Relaxed structures from a DFT study of F on O's site in amorphous In-Zn oxide (In:Zn = 2:1)

They can include metastable forms and reference structures, such as a clean host or a free molecule. Learned potentials proposed many of the starting structures, and made any amorphous part.

A periodic cell (FIn48O95Zn24, charge +1), relaxed in r2SCAN:
168
Lattice="12.9793 0 0 0 12.9793 0 0 0 12.9793" pbc="T T T"
O 10.59 5.207 0.05
In 7.42 1.608 0.285
O 0.446 1.946 0.382
Zn 10.335 3.293 0.387
In 12.555 11.011 0.426
In 10.291 8.691 0.521
O 10.941 12.52 0.544
In 4.273 7.594 0.55
O 4.777 5.579 0.691
O 2.158 6.956 0.652
O 8.958 10.46 0.718
O 12.063 7.348 0.777
Zn 7.112 9.936 0.816
O 5.327 1.38 0.948
Zn 7.642 6.775 0.858
O 8.516 3.159 1.029
O 6.293 8.187 1.076
O 3.971 9.635 1.131
Zn 1.944 0.572 1.234
In 2.735 4.885 1.159
O 7.752 0.111 1.734
In 5.679 12.368 1.831
O 9.274 7.391 1.889
Zn 0.684 7.464 1.897
O 11.408 9.901 1.857
O 0.773 12.053 1.87
In 2.311 10.523 2.009
In 0.266 3.043 2.091
O 11.205 3.694 2.167
In 10.876 5.927 2.159
In 9.708 11.944 2.232
O 3.52 12.416 2.241
O 0.966 5.005 2.367
O 2.119 1.971 2.606
O 7.26 5.723 2.581
Zn 8.352 4.122 2.671
O 6.449 10.589 2.697
In 4.233 2.032 2.791
O 3.865 4.094 2.85
In 5.268 5.581 2.9
O 3.957 7.245 2.931
In 5.093 9.047 2.936
O 1.143 9.023 3.032
O 9.867 0.844 3.369
O 12.21 7.055 3.436
Zn 12.85 12.721 3.498
O 5.675 0.708 3.627
O 12.663 1.736 3.665
In 7.749 0.923 3.835
In 11.994 9.354 3.758
O 9.645 5.424 3.909
In 8.386 7.139 3.938
O 11.408 11.544 3.935
In 10.742 2.607 4.013
O 3.51 10.16 3.979
O 8.567 11.748 4.047
Zn 3.224 12.333 4.142
O 8.271 2.996 4.252
Zn 2.569 8.188 4.25
O 6.482 8.177 4.308
In 0.43 5.629 4.404
In 7.485 10.107 4.565
O 9.235 8.93 4.733
In 1.427 2.046 4.841
O 1.338 12.841 4.831
O 3.588 2.072 4.888
O 5.58 4.867 4.919
O 11.9 4.199 4.986
In 10.108 12.472 5.311
O 1.659 4.215 5.36
Zn 7.438 4.322 5.439
In 3.748 4.076 5.62
O 1.41 7.149 5.59
O 3.945 8.142 5.793
O 11.997 9.323 5.807
O 10.699 1.463 5.913
O 7.672 6.259 5.856
O 8.002 0.588 6.012
In 10.363 5.117 5.994
In 5.61 6.853 5.976
O 3.604 12.286 6.036
In 4.045 10.213 6.097
O 6.213 10.648 6.142
Zn 4.243 1.165 6.44
Zn 0.489 8.57 6.716
In 10.119 9.186 6.693
O 10.198 6.995 6.83
In 1.492 12.101 6.801
O 0.792 2.221 6.943
Zn 6.692 12.466 6.899
O 8.768 3.995 6.968
O 4.104 5.6 7.05
Zn 2.81 7.039 7.023
O 1.889 10.032 6.987
O 9.825 11.298 7.026
In 9.089 1.96 7.202
Zn 0.681 4.268 7.187
Zn 12.075 1.402 7.275
O 3.592 2.848 7.417
Zn 8.11 7.056 7.576
O 12.628 12.56 7.664
O 5.392 0.664 7.843
O 11.819 4.732 7.795
O 6.016 7.546 7.918
O 8.389 9.006 7.934
In 6.405 9.645 8.192
O 4.362 10.347 8.23
O 0.083 7.696 8.428
O 10.783 1.972 8.642
In 11.189 6.658 8.625
O 2.362 12.914 8.617
In 2.058 2.027 8.658
O 6.235 3.75 8.742
O 1.842 4.84 8.701
O 6.888 11.614 8.727
Zn 8.014 4.504 8.841
In 8.972 11.762 8.841
O 8.2 1.055 8.909
In 4.068 4.353 8.85
O 2.962 7.742 8.903
In 2.474 9.773 9.075
In 4.342 12.277 9.143
O 10.604 8.658 9.228
O 8.747 6.334 9.309
In 6.28 1.827 9.44
Zn 1.38 6.557 9.412
In 11.622 3.571 9.686
In 12.601 12.368 9.679
O 0.644 10.488 9.769
In 4.919 7.519 9.867
O 0.42 2.354 10.022
O 10.524 12.513 10.14
O 3.417 2.548 10.216
O 9.224 3.72 10.201
In 8.603 8.559 10.168
O 6.462 8.856 10.249
In 12.302 9.018 10.296
O 11.435 5.542 10.423
In 9.535 1.575 10.472
O 4.626 5.568 10.455
O 5.454 0.268 10.65
O 8.488 10.689 10.647
O 3.388 11.009 10.662
O 0.606 7.482 11.081
Zn 6.894 11.91 11.155
In 9.266 5.562 11.357
O 6.258 2.687 11.628
O 3.85 8.367 11.604
In 1.642 2.583 11.721
Zn 1.96 11.814 11.684
O 0.089 12.491 11.678
O 8.324 0.364 11.784
O 10.979 2.341 11.786
O 9.425 7.672 11.861
In 4.403 1.609 12.027
In 5.671 4.658 11.996
O 11.343 9.969 11.967
In 9.773 11.583 12.008
Zn 4.491 10.206 12.121
In 12.375 6.095 12.189
Zn 1.905 8.39 12.214
F 0.814 4.58 12.334
O 7.409 5.69 12.274
O 2.617 0.576 12.352
Zn 12.01 0.923 12.583
O 3.256 3.366 12.822
O 5.984 11.252 12.791
O 1.481 10.175 12.916

A periodic cell (FIn48O95Zn24, charge +1), relaxed in HSE06:
168
Lattice="12.9793 0 0 0 12.9793 0 0 0 12.9793" pbc="T T T"
O 10.577 5.199 0.046
In 7.4 1.611 0.276
O 0.438 1.94 0.389
Zn 10.32 3.291 0.394
In 12.554 11.003 0.436
In 4.284 7.588 0.546
In 10.294 8.684 0.538
O 10.937 12.499 0.548
O 4.78 5.582 0.664
O 2.172 6.949 0.664
O 8.972 10.467 0.74
O 12.054 7.32 0.768
Zn 7.112 9.952 0.816
O 5.313 1.366 0.933
Zn 7.65 6.787 0.851
O 8.505 3.132 1.036
O 6.293 8.195 1.068
O 3.962 9.616 1.128
Zn 1.958 0.565 1.234
In 2.751 4.884 1.152
O 7.74 0.13 1.736
O 11.459 9.853 1.845
In 5.672 12.38 1.83
O 9.285 7.385 1.902
Zn 0.677 7.455 1.888
O 0.78 12.04 1.87
In 2.313 10.51 1.995
In 0.282 3.034 2.089
O 11.219 3.697 2.177
In 10.872 5.922 2.168
In 9.667 11.998 2.218
O 3.523 12.383 2.235
O 1.004 4.964 2.382
O 2.135 1.95 2.618
O 7.25 5.728 2.582
Zn 8.329 4.116 2.663
O 6.428 10.6 2.691
In 4.237 2.04 2.798
O 3.906 4.082 2.795
In 5.266 5.584 2.895
O 3.973 7.244 2.926
In 5.091 9.046 2.922
O 1.156 9.023 3.026
O 9.853 0.87 3.377
O 12.239 7.025 3.416
Zn 12.86 12.724 3.502
O 5.677 0.726 3.606
O 12.686 1.751 3.672
In 12.04 9.369 3.738
In 7.741 0.945 3.843
O 9.637 5.439 3.92
In 8.364 7.135 3.932
O 11.4 11.554 3.917
In 10.774 2.605 4.019
O 3.519 10.146 3.985
O 8.56 11.756 4.036
Zn 3.207 12.312 4.135
O 8.223 3.006 4.246
Zn 2.583 8.189 4.258
O 6.471 8.185 4.293
In 0.439 5.613 4.399
In 7.462 10.121 4.543
O 9.175 8.926 4.732
In 1.446 2.052 4.848
O 1.338 12.853 4.85
O 3.597 2.1 4.9
O 5.547 4.896 4.918
O 11.881 4.216 4.995
In 10.098 12.47 5.294
O 1.668 4.215 5.361
Zn 7.421 4.336 5.439
O 1.416 7.141 5.585
In 3.748 4.082 5.662
O 3.95 8.151 5.807
O 11.976 9.282 5.769
O 10.704 1.446 5.91
O 7.659 6.268 5.863
O 8.017 0.592 6.006
In 10.346 5.131 5.995
In 5.609 6.868 5.972
O 3.607 12.277 6.023
In 4.062 10.216 6.099
O 6.223 10.647 6.14
Zn 4.223 1.159 6.455
In 10.091 9.178 6.632
Zn 0.483 8.573 6.705
O 10.188 6.998 6.848
In 1.511 12.111 6.808
O 0.798 2.227 6.948
Zn 6.71 12.47 6.907
O 8.774 3.983 6.96
Zn 2.821 7.029 7.027
O 1.888 10.048 6.989
O 9.855 11.287 7.01
O 4.129 5.602 7.07
In 9.103 1.953 7.2
Zn 0.68 4.272 7.199
Zn 12.082 1.392 7.28
O 3.59 2.849 7.438
Zn 8.104 7.076 7.591
O 12.663 12.564 7.689
O 5.396 0.651 7.843
O 11.811 4.745 7.801
O 6.019 7.582 7.898
O 8.421 9.033 7.958
In 6.421 9.657 8.192
O 4.375 10.37 8.227
O 0.084 7.703 8.422
O 10.786 1.968 8.643
In 11.208 6.669 8.62
O 2.391 12.945 8.592
In 2.046 2.041 8.672
O 1.866 4.881 8.677
O 6.933 11.612 8.718
O 6.23 3.734 8.766
Zn 8.019 4.486 8.847
In 8.999 11.69 8.834
O 8.202 1.083 8.906
In 4.069 4.352 8.864
O 2.971 7.769 8.907
In 2.481 9.787 9.06
In 4.334 12.287 9.145
O 8.699 6.33 9.329
O 10.607 8.605 9.312
In 6.283 1.814 9.428
Zn 1.387 6.58 9.417
In 11.59 3.584 9.673
In 12.567 12.303 9.679
O 0.636 10.458 9.76
In 4.921 7.529 9.853
O 0.422 2.436 10.023
O 10.509 12.481 10.127
O 3.393 2.566 10.223
O 9.253 3.72 10.201
In 8.599 8.545 10.192
O 6.466 8.847 10.229
In 12.307 9.002 10.327
O 4.662 5.58 10.437
O 11.423 5.553 10.418
In 9.535 1.561 10.462
O 5.444 0.282 10.638
O 3.378 11.01 10.648
O 8.494 10.675 10.662
O 0.599 7.474 11.094
Zn 6.903 11.932 11.163
In 9.267 5.569 11.353
O 6.234 2.697 11.642
O 3.862 8.356 11.608
In 1.619 2.588 11.728
Zn 1.953 11.818 11.683
O 0.076 12.482 11.657
O 8.324 0.367 11.787
O 10.948 2.305 11.8
O 9.375 7.676 11.907
In 4.384 1.631 12.021
In 5.692 4.675 11.98
O 11.346 9.967 11.98
In 9.774 11.566 12.013
Zn 4.486 10.201 12.117
In 12.353 6.082 12.183
Zn 1.916 8.376 12.222
O 2.611 0.584 12.341
F 0.785 4.583 12.342
O 7.431 5.662 12.289
Zn 12.008 0.91 12.581
O 3.215 3.359 12.825
O 5.98 11.254 12.786
O 1.476 10.175 12.914

A periodic cell (FIn48O95Zn24, charge -1), relaxed in r2SCAN:
168
Lattice="12.9793 0 0 0 12.9793 0 0 0 12.9793" pbc="T T T"
O 10.513 5.195 0.084
In 7.33 1.619 0.273
O 0.476 2.01 0.319
Zn 10.28 3.287 0.394
In 12.562 11.033 0.437
In 10.342 8.682 0.517
In 4.286 7.567 0.587
O 10.957 12.546 0.552
O 4.782 5.527 0.671
O 2.176 6.944 0.729
O 12.056 7.267 0.704
Zn 7.71 6.827 0.833
Zn 7.139 9.928 0.842
O 8.985 10.476 0.757
O 5.254 1.402 0.931
O 8.481 3.101 1.073
O 6.304 8.179 1.087
Zn 1.903 0.635 1.15
In 2.757 4.882 1.242
O 3.97 9.623 1.156
O 7.728 0.121 1.725
O 11.488 9.852 1.85
In 5.658 12.366 1.82
O 9.3 7.442 1.924
Zn 0.631 7.53 1.856
O 0.778 12.08 1.873
In 2.319 10.552 2.015
In 0.227 3.002 2.092
In 10.875 5.934 2.131
O 11.172 3.677 2.192
In 9.683 11.988 2.226
O 3.547 12.404 2.341
O 0.947 4.951 2.369
O 2.081 1.946 2.61
O 7.316 5.742 2.562
Zn 8.377 4.13 2.676
O 6.448 10.587 2.704
In 4.196 1.964 2.778
O 3.897 4.059 2.872
In 5.332 5.536 2.874
O 4.011 7.196 2.94
In 5.089 9.043 2.949
O 1.16 9.031 3.045
O 9.869 0.845 3.386
O 12.215 7.061 3.407
Zn 12.847 12.712 3.504
O 5.703 0.72 3.621
O 12.633 1.722 3.691
In 7.752 0.948 3.832
In 12.017 9.353 3.775
O 9.681 5.454 3.93
In 8.406 7.153 3.948
O 11.395 11.534 3.933
O 3.511 10.115 4.009
In 10.722 2.623 4.054
O 8.559 11.766 4.056
Zn 3.21 12.32 4.204
O 8.342 3.009 4.267
Zn 2.564 8.159 4.281
O 6.486 8.183 4.314
In 0.429 5.614 4.37
In 7.476 10.124 4.568
O 9.226 8.953 4.759
In 1.415 2.028 4.853
O 3.58 2.002 4.87
O 5.654 4.797 4.854
O 1.309 12.826 4.867
O 11.918 4.2 5.029
O 1.688 4.169 5.261
In 10.106 12.486 5.315
In 3.78 4.041 5.53
Zn 7.466 4.322 5.474
O 1.377 7.109 5.57
O 3.877 8.077 5.842
O 12.009 9.302 5.824
O 7.687 6.275 5.86
In 5.615 6.874 5.949
O 7.981 0.609 6.018
O 10.686 1.467 5.951
In 10.377 5.152 6.015
In 4.003 10.155 6.122
O 6.18 10.654 6.12
O 3.573 12.254 6.085
Zn 4.199 1.157 6.471
Zn 0.51 8.529 6.735
In 10.124 9.213 6.705
O 4.266 5.545 6.947
O 10.204 7.027 6.868
In 1.486 12.114 6.851
Zn 6.656 12.484 6.884
O 0.801 2.215 6.981
O 8.807 4.011 6.972
O 1.861 10.036 7
O 9.838 11.326 7.042
Zn 0.651 4.249 7.113
Zn 2.718 6.76 7.08
In 9.056 1.968 7.239
Zn 12.074 1.415 7.317
O 3.552 2.863 7.357
Zn 8.101 7.081 7.592
O 12.61 12.558 7.688
O 11.802 4.767 7.793
O 5.346 0.63 7.856
O 6.041 7.589 7.883
O 8.406 9.041 7.95
O 1.946 5.16 8.227
In 6.403 9.667 8.166
O 4.349 10.339 8.227
O 0.14 7.723 8.483
O 6.317 3.672 8.578
In 11.258 6.71 8.633
O 10.775 1.984 8.669
In 2.11 2.072 8.741
O 6.891 11.623 8.68
O 2.338 12.948 8.675
In 4.193 4.367 8.752
O 8.157 1.072 8.943
Zn 8.005 4.528 8.857
O 3.014 7.72 8.921
In 8.948 11.802 8.851
In 2.456 9.706 9.068
In 4.315 12.247 9.18
O 8.665 6.367 9.344
O 10.605 8.67 9.292
In 6.142 1.834 9.473
Zn 1.461 6.532 9.56
In 11.531 3.659 9.666
In 12.565 12.266 9.689
O 0.638 10.443 9.794
In 4.934 7.553 9.859
O 3.772 2.528 10.033
O 0.506 2.717 9.986
O 9.243 3.753 10.201
In 8.582 8.601 10.178
O 6.445 8.916 10.239
O 10.509 12.521 10.153
O 4.959 5.557 10.286
In 12.309 8.964 10.384
In 9.501 1.598 10.488
O 11.376 5.639 10.458
O 3.381 10.914 10.643
O 5.426 0.227 10.688
O 8.46 10.733 10.668
F 2.228 5.256 10.915
O 0.567 7.486 11.169
Zn 6.871 11.935 11.199
In 9.306 5.639 11.359
O 6.197 2.678 11.643
O 3.872 8.321 11.649
Zn 1.968 11.734 11.692
O 0.106 12.482 11.667
O 8.312 0.38 11.811
O 10.958 2.333 11.8
In 1.205 3.509 11.809
O 9.263 7.747 11.947
In 4.2 1.668 12.007
In 5.735 4.676 11.967
O 11.326 10.004 11.982
In 9.76 11.607 12.03
Zn 4.49 10.19 12.137
Zn 1.914 8.335 12.24
O 7.472 5.641 12.334
In 12.57 5.794 12.282
O 2.832 0.236 12.524
Zn 12.067 0.944 12.536
O 3.039 3.345 12.822
O 5.989 11.222 12.827
O 1.464 10.13 12.951

A periodic cell (FIn48O95Zn24, charge -1), relaxed in HSE06:
168
Lattice="12.9793 0 0 0 12.9793 0 0 0 12.9793" pbc="T T T"
O 10.502 5.192 0.086
In 7.312 1.621 0.266
O 0.461 2.005 0.336
Zn 10.273 3.287 0.397
In 12.558 11.023 0.449
In 10.341 8.674 0.529
O 4.784 5.537 0.641
In 4.295 7.566 0.582
O 10.949 12.524 0.554
O 2.188 6.941 0.735
O 12.044 7.248 0.695
Zn 7.711 6.833 0.825
Zn 7.133 9.943 0.844
O 8.991 10.483 0.769
O 5.244 1.393 0.926
O 8.473 3.077 1.07
O 6.303 8.185 1.081
Zn 1.906 0.633 1.151
In 2.768 4.883 1.217
O 3.962 9.607 1.156
O 7.715 0.136 1.727
Zn 0.624 7.519 1.847
O 11.522 9.811 1.841
In 5.649 12.379 1.822
O 9.303 7.434 1.933
O 0.781 12.068 1.874
In 2.32 10.541 2
In 0.24 3.001 2.096
In 10.869 5.933 2.137
O 11.181 3.682 2.204
In 9.639 12.032 2.205
O 3.55 12.364 2.339
O 0.982 4.923 2.378
O 2.097 1.925 2.625
O 7.3 5.739 2.566
Zn 8.357 4.123 2.658
O 6.427 10.596 2.702
In 4.203 1.98 2.787
O 3.929 4.051 2.803
In 5.321 5.543 2.87
O 4.022 7.199 2.931
In 5.085 9.042 2.939
O 1.168 9.035 3.035
O 9.86 0.858 3.39
O 12.239 7.036 3.386
Zn 12.86 12.721 3.509
O 5.706 0.739 3.604
O 12.652 1.741 3.7
In 7.747 0.962 3.84
In 12.061 9.368 3.757
O 9.673 5.474 3.942
In 8.381 7.147 3.942
O 11.406 11.538 3.93
O 3.519 10.097 4.022
O 8.558 11.766 4.043
In 10.741 2.621 4.056
Zn 3.196 12.299 4.198
O 8.322 3.016 4.255
Zn 2.577 8.159 4.285
O 6.473 8.187 4.303
In 0.437 5.603 4.362
In 7.453 10.134 4.549
O 9.167 8.946 4.76
In 1.435 2.037 4.855
O 3.594 2.037 4.885
O 5.615 4.825 4.856
O 1.315 12.843 4.886
O 11.902 4.221 5.035
O 1.698 4.172 5.256
In 10.102 12.478 5.294
Zn 7.454 4.336 5.457
In 3.777 4.051 5.586
O 1.382 7.106 5.555
O 11.987 9.261 5.79
O 10.69 1.448 5.943
O 7.671 6.28 5.865
O 3.883 8.079 5.859
O 7.992 0.615 6.008
In 10.362 5.164 6.016
In 5.612 6.882 5.955
In 4.019 10.154 6.129
O 6.188 10.649 6.118
O 3.58 12.246 6.075
Zn 4.18 1.153 6.489
In 10.097 9.204 6.65
Zn 0.504 8.532 6.724
O 10.194 7.027 6.887
In 1.506 12.123 6.857
Zn 6.67 12.487 6.886
O 0.807 2.226 6.981
O 8.807 3.995 6.961
O 4.29 5.546 6.986
O 1.863 10.051 7.006
O 9.864 11.315 7.023
Zn 0.642 4.255 7.117
Zn 2.726 6.756 7.085
In 9.072 1.959 7.232
Zn 12.082 1.405 7.314
O 3.553 2.867 7.383
Zn 8.099 7.096 7.606
O 12.649 12.567 7.717
O 11.786 4.779 7.794
O 5.354 0.624 7.858
O 6.048 7.62 7.87
O 8.437 9.062 7.972
O 1.943 5.178 8.209
In 6.422 9.678 8.168
O 4.363 10.359 8.228
O 0.138 7.727 8.474
O 2.372 0 8.646
O 6.314 3.659 8.624
In 11.276 6.719 8.633
O 10.779 1.985 8.664
O 6.937 11.621 8.662
In 2.099 2.088 8.754
In 4.21 4.356 8.778
In 8.976 11.748 8.841
O 8.168 1.088 8.937
Zn 8.018 4.508 8.862
O 3.02 7.748 8.932
In 2.461 9.723 9.06
In 4.309 12.259 9.18
O 8.62 6.361 9.365
O 10.606 8.617 9.371
In 6.159 1.814 9.47
In 11.516 3.667 9.649
Zn 1.471 6.54 9.558
In 12.547 12.228 9.695
In 4.937 7.563 9.848
O 0.627 10.423 9.783
O 3.749 2.538 10.042
O 0.496 2.747 9.982
O 10.503 12.495 10.14
O 9.265 3.747 10.204
In 8.58 8.587 10.198
O 6.453 8.906 10.221
O 4.963 5.576 10.286
In 12.314 8.955 10.41
In 9.508 1.585 10.478
O 11.366 5.637 10.451
O 3.369 10.924 10.631
O 5.427 0.232 10.673
O 8.468 10.725 10.675
F 2.221 5.248 10.902
O 0.564 7.483 11.175
Zn 6.882 11.952 11.211
In 9.309 5.642 11.357
O 6.169 2.688 11.658
O 3.886 8.322 11.652
Zn 1.964 11.743 11.701
O 0.094 12.47 11.657
O 8.314 0.386 11.813
O 10.935 2.3 11.811
In 1.167 3.52 11.817
In 4.183 1.691 12.007
In 5.754 4.693 11.952
O 9.23 7.747 11.979
O 11.327 10 11.997
In 9.765 11.591 12.03
Zn 4.482 10.192 12.136
Zn 1.923 8.325 12.242
O 7.493 5.614 12.343
In 12.548 5.784 12.277
O 2.832 0.251 12.516
Zn 12.065 0.932 12.542
O 2.991 3.339 12.819
O 5.983 11.229 12.827
O 1.46 10.132 12.951
